Relaxed structures from a DFT study of the (118)[1-10] symmetric tilt grain boundary in C11b MoSi2

They can include metastable forms and reference structures, such as a clean host or a free molecule. Learned potentials proposed many of the starting structures, and made any amorphous part.

One form of the boundary (28 Mo and 56 Si atoms), relaxed in r2SCAN:
84
Lattice="4.528 0 0 -2.264 9.8637 0 0 0 25.7388" pbc="T T T"
Mo -1.72 8.016 0.132
Si 2.775 5.42 0.43
Si 2.789 2.811 0.755
Mo 2.824 0.232 1.025
Si 0.537 7.495 1.322
Si 0.489 4.908 1.649
Mo 0.533 2.304 1.954
Si -1.672 9.604 2.222
Si 2.783 6.975 2.531
Mo 2.719 4.37 2.856
Si 2.816 1.784 3.15
Si 0.656 9.07 3.404
Mo 0.522 6.48 3.692
Si 0.384 3.915 4.009
Si 0.59 1.214 4.406
Mo -1.584 8.558 4.57
Si 2.684 5.918 4.87
Si 2.357 3.2 5.279
Mo 2.875 0.724 5.537
Si 0.891 8.055 5.674
Si -0.263 4.022 6.455
Mo -0.505 6.527 6.813
Si -0.866 9.047 7.025
Si 1.688 1.885 7.385
Mo 1.835 4.437 7.649
Si 1.771 6.95 7.925
Si 1.622 9.756 8.161
Mo -0.525 2.37 8.497
Si -0.47 4.966 8.833
Si -0.542 7.563 9.136
Mo 1.685 0.281 9.433
Si 1.738 2.917 9.689
Si 1.76 5.486 10.032
Mo 1.713 8.085 10.278
Si 3.958 0.809 10.58
Si -0.521 3.396 10.919
Mo -0.52 6.001 11.241
Si -0.552 8.589 11.496
Si 1.715 1.333 11.811
Mo 1.746 3.926 12.112
Si 1.738 6.519 12.402
Si 1.714 9.125 12.713
Mo 3.984 1.848 13.001
Si -0.511 4.443 13.299
Si -0.525 7.053 13.625
Mo -0.56 9.632 13.894
Si 1.727 2.368 14.191
Si 1.775 4.955 14.519
Mo 1.731 7.559 14.823
Si 3.936 0.259 15.091
Si -0.519 2.889 15.4
Mo -0.455 5.494 15.726
Si -0.552 8.08 16.02
Si 1.608 0.794 16.273
Mo 1.742 3.384 16.562
Si 1.88 5.949 16.878
Si 1.674 8.65 17.275
Mo 3.848 1.305 17.44
Si -0.42 3.945 17.739
Si -0.093 6.664 18.149
Mo -0.611 9.14 18.407
Si 1.373 1.809 18.543
Si 2.527 5.842 19.324
Mo 2.769 3.336 19.682
Si 3.13 0.816 19.894
Si 0.576 7.979 20.255
Mo 0.429 5.426 20.518
Si 0.493 2.914 20.794
Si 0.642 0.107 21.03
Mo 2.789 7.494 21.366
Si 2.734 4.897 21.702
Si 2.806 2.3 22.005
Mo 0.579 9.582 22.302
Si 0.526 6.947 22.558
Si 0.504 4.377 22.901
Mo 0.551 1.778 23.148
Si -1.694 9.055 23.45
Si 2.785 6.467 23.788
Mo 2.784 3.863 24.11
Si 2.816 1.274 24.365
Si 0.549 8.531 24.68
Mo 0.518 5.938 24.981
Si 0.526 3.345 25.272
Si 0.55 0.739 25.583

One form of the boundary (28 Mo and 56 Si atoms), relaxed in r2SCAN:
84
Lattice="4.528 0 0 -2.264 9.8637 0 0 0 25.7263" pbc="T T T"
Si 0 3.358 0.131
Si 0 0.731 0.465
Mo 2.264 8.008 0.766
Si 2.264 5.431 1.056
Si 2.264 2.838 1.355
Mo 2.264 0.201 1.649
Si 0 7.483 1.984
Si 0 4.939 2.276
Mo 0 2.322 2.519
Si 2.264 9.528 2.805
Si 2.264 6.989 3.274
Mo 2.264 4.393 3.499
Si 2.264 1.828 3.637
Si 0 8.932 4.127
Mo 0 6.449 4.321
Si 0 3.925 4.59
Si 0 1.156 4.719
Mo 2.264 8.553 5.576
Si 2.264 3.313 5.831
Si 2.264 5.975 5.783
Mo 2.264 0.82 5.856
Si 0 1.067 7.002
Si 0 4.011 7.056
Mo 0 6.578 7.298
Si 0 9.025 7.605
Si 2.264 1.915 8.03
Mo 2.264 4.475 8.153
Si 2.264 7.084 8.371
Si 2.264 9.625 8.995
Mo 0 2.394 9.155
Si 0 5.023 9.374
Si 0 7.558 9.712
Mo 2.264 0.274 10.05
Si 2.264 2.925 10.318
Si 2.264 5.516 10.604
Mo 2.264 8.077 10.928
Si 0 0.822 11.246
Si 0 3.433 11.546
Mo 0 6.008 11.82
Si 0 8.589 12.121
Si 2.264 1.353 12.449
Mo 2.264 3.934 12.71
Si 2.264 6.506 12.994
Si 2.264 9.132 13.328
Mo 0 1.855 13.629
Si 0 4.432 13.919
Si 0 7.026 14.218
Mo 0 9.662 14.512
Si 2.264 2.381 14.847
Si 2.264 4.925 15.139
Mo 2.264 7.541 15.382
Si 0 0.336 15.668
Si 0 2.875 16.137
Mo 0 5.471 16.362
Si 0 8.036 16.5
Si 2.264 0.931 16.991
Mo 2.264 3.415 17.184
Si 2.264 5.938 17.453
Si 2.264 8.708 17.582
Mo 0 1.311 18.439
Si 0 3.888 18.647
Si 0 6.551 18.695
Mo 0 9.044 18.719
Si 2.264 5.853 19.919
Si 2.264 8.797 19.865
Mo 2.264 3.285 20.161
Si 2.264 0.838 20.468
Si 0 7.949 20.893
Mo 0 5.388 21.016
Si 0 2.78 21.235
Si 0 0.238 21.858
Mo 2.264 7.47 22.018
Si 2.264 4.84 22.238
Si 2.264 2.306 22.575
Mo 0 9.59 22.914
Si 0 6.939 23.182
Si 0 4.348 23.467
Mo 0 1.787 23.792
Si 2.264 9.042 24.11
Si 2.264 6.431 24.409
Mo 2.264 3.856 24.684
Si 2.264 1.275 24.984
Si 0 8.511 25.312
Mo 0 5.93 25.573

One form of the boundary (28 Mo and 56 Si atoms), relaxed in r2SCAN:
84
Lattice="4.528 0 0 -2.264 9.8637 0 0 0 25.7388" pbc="T T T"
Si 1.713 0.739 0.162
Mo -0.544 8.016 0.45
Si -0.511 5.42 0.748
Si -0.526 2.811 1.074
Mo 3.968 0.231 1.343
Si 1.727 7.495 1.64
Si 1.775 4.908 1.968
Mo 1.73 2.304 2.272
Si -0.592 9.604 2.54
Si -0.519 6.975 2.849
Mo -0.455 4.37 3.175
Si 3.976 1.784 3.469
Si 1.608 9.07 3.722
Mo 1.742 6.48 4.011
Si 1.88 3.915 4.327
Si 1.674 1.214 4.724
Mo -0.68 8.558 4.889
Si -0.42 5.918 5.188
Si -0.093 3.2 5.598
Mo 3.917 0.724 5.856
Si 1.373 8.055 5.992
Si 2.527 4.022 6.773
Mo 2.769 6.527 7.131
Si -1.399 9.047 7.343
Si 0.576 1.885 7.704
Mo 0.429 4.437 7.967
Si 0.493 6.95 8.243
Si 0.642 9.757 8.479
Mo 2.789 2.37 8.815
Si 2.734 4.966 9.151
Si -1.722 7.563 9.454
Mo 0.579 0.281 9.751
Si 0.526 2.917 10.007
Si 0.504 5.486 10.35
Mo 0.551 8.085 10.597
Si 2.834 0.809 10.899
Si 2.785 3.396 11.237
Mo 2.784 6.001 11.559
Si -1.712 8.589 11.814
Si 0.549 1.333 12.129
Mo 0.518 3.926 12.43
Si 0.526 6.519 12.72
Si 0.551 9.125 13.032
Mo 2.808 1.848 13.32
Si 2.775 4.444 13.617
Si 2.79 7.053 13.943
Mo -1.704 9.632 14.212
Si 0.537 2.369 14.51
Si 0.489 4.955 14.837
Mo 0.534 7.559 15.142
Si 2.856 0.259 15.41
Si 2.783 2.889 15.719
Mo 2.719 5.494 16.044
Si -1.712 8.08 16.338
Si 0.656 0.794 16.591
Mo 0.522 3.384 16.88
Si 0.384 5.949 17.197
Si 0.59 8.65 17.594
Mo 2.944 1.305 17.758
Si 2.684 3.945 18.057
Si 2.357 6.664 18.467
Mo -1.653 9.14 18.725
Si 0.891 1.809 18.861
Si -0.263 5.842 19.642
Mo -0.505 3.336 20
Si 3.663 0.816 20.213
Si 1.688 7.979 20.573
Mo 1.835 5.426 20.836
Si 1.771 2.914 21.113
Si 1.622 0.107 21.348
Mo -0.525 7.494 21.684
Si -0.47 4.897 22.02
Si 3.986 2.3 22.324
Mo 1.685 9.582 22.621
Si 1.738 6.947 22.877
Si 1.76 4.377 23.219
Mo 1.713 1.778 23.466
Si -0.57 9.055 23.768
Si -0.521 6.467 24.107
Mo -0.52 3.863 24.429
Si 3.976 1.274 24.684
Si 1.715 8.531 24.998
Mo 1.746 5.937 25.299
Si 1.738 3.345 25.59

One form of the boundary (54 Mo and 108 Si atoms), relaxed in r2SCAN:
162
Lattice="9.056 0 0 2.264 9.8637 0 0 0 24.9511" pbc="T T T"
Mo 2.229 5.961 0.071
Mo 6.756 5.967 0.07
Si 2.232 3.359 0.338
Si 6.748 3.351 0.329
Si 2.229 0.75 0.676
Si 6.747 0.745 0.666
Mo 4.495 8.058 0.999
Mo 9.014 8.051 0.988
Si 4.493 5.453 1.243
Si 9.02 5.458 1.243
Si 9 2.832 1.531
Si 4.501 2.823 1.565
Mo 4.491 0.246 1.92
Mo 9.022 0.24 1.864
Si 2.229 7.542 2.189
Si 6.757 7.538 2.204
Si 6.752 4.946 2.427
Si 2.236 4.962 2.422
Mo 2.229 2.32 2.746
Mo 6.74 2.287 2.763
Si 4.511 9.587 3.112
Si 8.979 9.556 3.064
Si 9.021 7.032 3.449
Si 4.498 7.035 3.455
Mo 4.505 4.404 3.629
Mo 9.018 4.372 3.621
Si 9.077 1.826 3.82
Si 4.377 1.771 4.035
Si 2.262 9.048 4.442
Mo 2.224 6.489 4.471
Mo 6.772 6.451 4.497
Si 6.771 9.05 4.542
Si 6.785 3.917 4.701
Si 2.236 3.986 4.681
Si 7.218 1.077 5
Si 1.944 1.214 5.181
Mo 9.111 8.503 5.796
Mo 4.458 8.553 5.756
Si 9.177 3.153 5.873
Si 4.562 3.38 5.875
Si 4.51 5.92 5.855
Si 9.069 5.858 5.85
Mo 3.683 1.328 6.858
Si 6.117 1.224 6.959
Si 2.316 3.736 7.019
Si 6.81 3.868 7.054
Mo 2.283 6.452 7.207
Mo 6.815 6.466 7.211
Si 2.288 9.018 7.251
Si 6.92 8.987 7.297
Si 9.097 1.767 7.827
Mo 4.562 4.428 8.102
Mo 9.082 4.413 8.062
Si 4.547 7.015 8.267
Si 9.085 6.998 8.271
Si 4.552 9.683 8.536
Si 9.139 9.598 8.675
Mo 6.893 2.343 9.039
Mo 2.251 2.351 9.059
Si 2.29 4.942 9.275
Si 6.814 4.954 9.295
Si 2.308 7.548 9.499
Si 6.815 7.562 9.511
Mo 4.58 0.248 9.836
Mo 9.095 0.232 9.831
Si 4.568 2.811 10.084
Si 9.087 2.853 10.169
Si 4.561 5.464 10.465
Si 9.089 5.471 10.464
Mo 4.56 8.076 10.701
Mo 9.092 8.06 10.726
Si 2.311 0.767 11.039
Si 6.811 0.77 11.055
Si 2.313 3.371 11.374
Si 6.815 3.377 11.39
Mo 2.302 5.994 11.654
Mo 6.828 5.998 11.652
Si 2.303 8.575 11.919
Si 6.822 8.595 11.907
Si 4.57 1.311 12.259
Si 9.092 1.312 12.261
Mo 4.564 3.897 12.545
Mo 9.091 3.902 12.547
Si 4.572 6.512 12.805
Si 9.088 6.505 12.814
Si 4.573 9.118 13.141
Si 9.091 9.114 13.151
Mo 2.306 1.813 13.464
Mo 6.825 1.806 13.475
Si 2.3 4.405 13.718
Si 6.827 4.41 13.718
Si 2.32 7.032 14.006
Si 6.819 7.04 14.041
Mo 2.298 9.624 14.34
Mo 6.829 9.617 14.396
Si 4.563 2.326 14.679
Si 9.091 2.322 14.664
Si 4.568 4.918 14.903
Si 9.084 4.902 14.897
Mo 9.091 7.544 15.222
Mo 4.58 7.577 15.239
Si 2.341 0.308 15.54
Si 6.809 0.277 15.588
Si 2.299 2.832 15.925
Si 6.822 2.829 15.931
Mo 2.302 5.492 16.096
Mo 6.815 5.459 16.104
Si 2.243 8.038 16.295
Si 6.943 8.093 16.511
Si 9.058 0.816 16.917
Mo 9.096 3.375 16.947
Si 4.549 0.814 17.017
Mo 4.548 3.413 16.973
Si 4.535 5.947 17.177
Si 9.084 5.878 17.157
Si 4.102 8.787 17.476
Si 9.376 8.649 17.657
Mo 6.862 1.31 18.231
Mo 2.209 1.361 18.271
Si 6.81 3.944 18.331
Si 2.251 4.006 18.326
Si 2.143 6.711 18.348
Si 6.758 6.483 18.351
Mo 7.637 8.535 19.334
Si 5.203 8.639 19.435
Si 4.51 5.996 19.53
Si 9.004 6.128 19.495
Si 9.032 0.846 19.726
Mo 4.505 3.398 19.687
Mo 9.037 3.412 19.682
Si 4.4 0.877 19.773
Si 2.223 8.096 20.302
Mo 2.238 5.45 20.538
Mo 6.758 5.436 20.578
Si 6.773 2.849 20.742
Si 2.235 2.865 20.747
Si 6.768 0.181 21.011
Si 2.181 0.266 21.151
Mo 4.426 7.521 21.515
Mo 9.069 7.512 21.534
Si 4.506 4.91 21.77
Si 9.03 4.922 21.751
Si 4.505 2.302 21.986
Si 9.012 2.316 21.975
Mo 2.225 9.632 22.307
Mo 6.74 9.615 22.312
Si 2.233 7.011 22.645
Si 6.752 7.052 22.56
Si 2.231 4.392 22.94
Si 6.759 4.399 22.94
Mo 2.228 1.804 23.201
Mo 6.76 1.788 23.176
Si 4.509 9.094 23.531
Si 9.009 9.096 23.515
Si 4.505 6.487 23.865
Si 9.007 6.493 23.85
Mo 4.492 3.866 24.128
Mo 9.018 3.87 24.129
Si 4.498 1.269 24.383
Si 9.017 1.289 24.395
Si 2.228 8.552 24.737
Si 6.75 8.553 24.734

One form of the boundary (28 Mo and 56 Si atoms), relaxed in r2SCAN:
84
Lattice="4.528 0 0 -2.264 9.8637 0 0 0 26.3799" pbc="T T T"
Si 0.001 2.607 0.213
Mo 0 0 0.507
Si 2.263 7.257 0.8
Si 2.264 4.667 1.123
Mo 2.265 2.086 1.382
Si -0.005 9.332 1.692
Si -0.005 6.724 2.033
Mo 0.001 4.169 2.316
Si 0 1.568 2.578
Si 2.254 8.8 2.894
Mo 2.268 6.221 3.252
Si 2.266 3.658 3.506
Si 2.268 1.05 3.742
Mo -0.017 8.3 4.063
Si 0.008 5.741 4.505
Si 0.011 3.115 4.74
Mo 0.005 0.525 4.911
Si 2.231 7.8 5.272
Mo 2.278 2.561 5.786
Si 2.357 5.116 5.765
Si 2.278 0.005 5.993
Si 0.019 1.859 7.102
Mo 0.065 4.548 7.102
Si 0.986 6.891 7.102
Si 2.278 0.005 8.211
Mo 2.278 2.561 8.418
Si 2.357 5.116 8.438
Si 2.231 7.8 8.932
Mo 0.005 0.525 9.293
Si 0.011 3.115 9.464
Si 0.008 5.741 9.698
Mo -0.017 8.3 10.141
Si 2.268 1.05 10.462
Si 2.266 3.658 10.698
Mo 2.268 6.221 10.952
Si 2.254 8.8 11.309
Si 0 1.568 11.625
Mo 0.001 4.169 11.888
Si -0.005 6.724 12.17
Si -0.005 9.332 12.512
Mo 2.265 2.086 12.822
Si 2.264 4.667 13.08
Si 2.263 7.257 13.403
Mo 0 0 13.697
Si 0.001 2.607 13.99
Si 0 5.197 14.313
Mo -0.001 7.778 14.572
Si 2.269 0.531 14.881
Si 2.269 3.14 15.223
Mo 2.263 5.694 15.505
Si 2.264 8.295 15.768
Si 0.01 1.063 16.084
Mo -0.004 3.643 16.442
Si -0.002 6.206 16.696
Si -0.004 8.814 16.932
Mo 2.281 1.564 17.253
Si 2.256 4.123 17.695
Si 2.253 6.748 17.93
Mo 2.259 9.339 18.101
Si 0.033 2.063 18.462
Si -0.093 4.748 18.955
Mo -0.014 7.303 18.976
Si -0.014 9.859 19.183
Si 1.278 2.973 20.292
Mo 2.199 5.316 20.292
Si 2.245 8.005 20.292
Si -0.014 9.859 21.401
Si -0.093 4.748 21.628
Mo -0.014 7.303 21.607
Si 0.033 2.063 22.122
Mo 2.259 9.339 22.483
Si 2.253 6.748 22.654
Si 2.256 4.123 22.888
Mo 2.281 1.564 23.331
Si -0.004 8.814 23.652
Si -0.002 6.206 23.887
Mo -0.004 3.643 24.142
Si 0.01 1.063 24.499
Si 2.264 8.295 24.815
Mo 2.263 5.694 25.078
Si 2.269 3.14 25.36
Si 2.269 0.531 25.702
Mo -0.001 7.778 26.012
Si 0 5.197 26.27

The cleaved cell (28 Mo and 56 Si atoms), relaxed in r2SCAN:
84
Lattice="4.528 0 0 -2.264 9.8637 0 0 0 38.7263" pbc="T T F"
Si 0.008 4.125 6.484
Mo 0.008 6.501 6.853
Si 2.272 1.969 7.437
Mo 2.272 4.461 7.645
Si 2.272 7.082 7.813
Si 2.272 9.543 8.226
Mo 0.008 2.361 8.516
Si 0.008 4.991 8.811
Si 0.008 7.631 9.026
Mo 2.272 0.305 9.373
Si 2.272 2.941 9.679
Si 2.272 5.513 9.969
Mo 2.272 8.081 10.32
Si 0.008 0.8 10.553
Si 0.008 3.394 10.884
Mo 0.008 5.993 11.203
Si 0.008 8.586 11.461
Si 2.272 1.332 11.769
Mo 2.272 3.92 12.086
Si 2.272 6.499 12.36
Si 2.272 9.133 12.669
Mo 0.008 1.853 12.984
Si 0.008 4.427 13.276
Si 0.008 7.028 13.575
Mo 0.008 9.665 13.87
Si 2.272 2.382 14.193
Si 2.272 4.922 14.502
Mo 2.272 7.543 14.753
Si 0.008 0.33 14.995
Si 0.008 2.872 15.498
Mo 0.008 5.472 15.736
Si 0.008 8.037 15.861
Si 2.272 0.937 16.342
Mo 2.272 3.411 16.556
Si 2.272 5.943 16.815
Si 2.272 8.743 16.934
Mo 0.009 1.332 17.89
Si 0.007 3.908 18.018
Si 0.008 6.572 18.057
Mo 0.008 9.067 18.073
Si 2.271 8.803 19.215
Si 2.271 5.883 19.282
Mo 2.271 3.329 19.528
Si 2.262 0.878 19.809
Si 0.007 7.983 20.251
Mo 0.007 5.426 20.378
Si 0.006 2.814 20.593
Si 0.006 0.272 21.2
Mo 2.271 7.503 21.378
Si 2.271 4.874 21.601
Si 2.271 2.34 21.928
Mo 0.006 9.621 22.266
Si 0.007 6.975 22.542
Si 0.006 4.375 22.827
Mo 0.006 1.813 23.142
Si 2.27 9.078 23.466
Si 2.271 6.459 23.765
Mo 2.27 3.883 24.03
Si 2.27 1.303 24.34
Si 0.005 8.558 24.678
Mo 0.008 5.961 24.933
Si 0.006 3.382 25.222
Si 0.005 0.772 25.569
Mo 2.269 8.031 25.846
Si 2.272 5.443 26.129
Si 2.273 2.827 26.44
Mo 2.269 0.249 26.732
Si 0.005 7.508 27.044
Si 0.006 4.913 27.353
Mo 0.003 2.331 27.63
Si 2.272 9.574 27.933
Si 2.268 6.997 28.296
Mo 2.277 4.394 28.485
Si 2.271 1.865 28.865
Si 0.005 9.12 29.136
Mo -0.002 6.497 29.458
Si -0.03 3.984 29.745
Si -0.009 1.247 29.941
Mo 2.269 8.586 30.288
Si 2.262 5.763 30.64
Si 1.897 3.355 30.997
Mo 2.27 0.787 31.196
Si 0.009 8.143 31.397
Si -0.001 0.817 32.242

The cleaved cell (28 Mo and 56 Si atoms), relaxed in r2SCAN:
84
Lattice="4.528 0 0 -2.264 9.8637 0 0 0 38.7263" pbc="T T F"
Si 0.01 4.096 6.54
Mo -0.001 6.565 6.797
Si -0.338 9.124 6.976
Si 2.256 1.707 7.306
Mo 2.269 4.473 7.659
Si 2.261 7.013 7.83
Si 2.229 9.714 8.214
Mo -0.004 2.377 8.452
Si 0.005 5.015 8.804
Si 0.012 7.608 9.057
Mo 2.274 0.292 9.436
Si 2.266 2.903 9.63
Si 2.271 5.496 9.963
Mo 2.265 8.085 10.282
Si 0.004 0.814 10.572
Si 0.005 3.402 10.879
Mo 0.004 5.999 11.197
Si 0.008 8.589 11.473
Si 2.27 1.355 11.785
Mo 2.269 3.93 12.079
Si 2.269 6.515 12.345
Si 2.269 9.144 12.672
Mo 0.007 1.862 12.991
Si 0.004 4.435 13.27
Si 0.005 7.032 13.573
Mo 0.005 9.668 13.875
Si 2.269 2.39 14.199
Si 2.269 4.935 14.492
Mo 2.27 7.547 14.746
Si 0.005 0.343 15.019
Si 0.005 2.882 15.497
Mo 0.006 5.48 15.731
Si 0.006 8.048 15.861
Si 2.27 0.941 16.339
Mo 2.268 3.428 16.551
Si 2.271 5.951 16.813
Si 2.27 8.724 16.942
Mo 0.005 1.323 17.804
Si 0.008 3.903 18.012
Si 0.008 6.571 18.055
Mo 0.006 9.065 18.078
Si 2.272 8.815 19.225
Si 2.273 5.872 19.283
Mo 2.275 3.306 19.515
Si 2.286 0.856 19.834
Si 0.01 7.968 20.254
Mo 0.01 5.406 20.369
Si 0.011 2.796 20.602
Si 0.012 0.254 21.22
Mo 2.275 7.484 21.376
Si 2.274 4.857 21.603
Si 2.275 2.323 21.944
Mo 0.012 9.604 22.271
Si 0.011 6.956 22.548
Si 0.011 4.361 22.834
Mo 0.012 1.8 23.15
Si 2.276 9.061 23.479
Si 2.275 6.443 23.772
Mo 2.275 3.864 24.033
Si 2.275 1.286 24.363
Si 0.012 8.533 24.686
Mo 0.013 5.937 24.926
Si 0.012 3.362 25.24
Si 0.012 0.749 25.585
Mo 2.276 8.019 25.84
Si 2.276 5.419 26.138
Si 2.278 2.824 26.456
Mo 2.275 0.23 26.748
Si 0.013 7.504 27.067
Si 0.012 4.912 27.383
Mo 0.011 2.314 27.638
Si 2.277 9.576 27.985
Si 2.278 6.963 28.245
Mo 2.278 4.361 28.511
Si 2.279 1.766 28.847
Si 0.011 9.034 29.269
Mo 0.014 6.457 29.396
Si -0.008 3.955 29.77
Si 0.01 1.409 30.077
Mo 2.274 8.542 30.274
Si 2.273 6.001 30.594
Si 2.1 3.248 30.893
Mo 2.283 0.778 31.196
Si 0.021 0.373 32.187
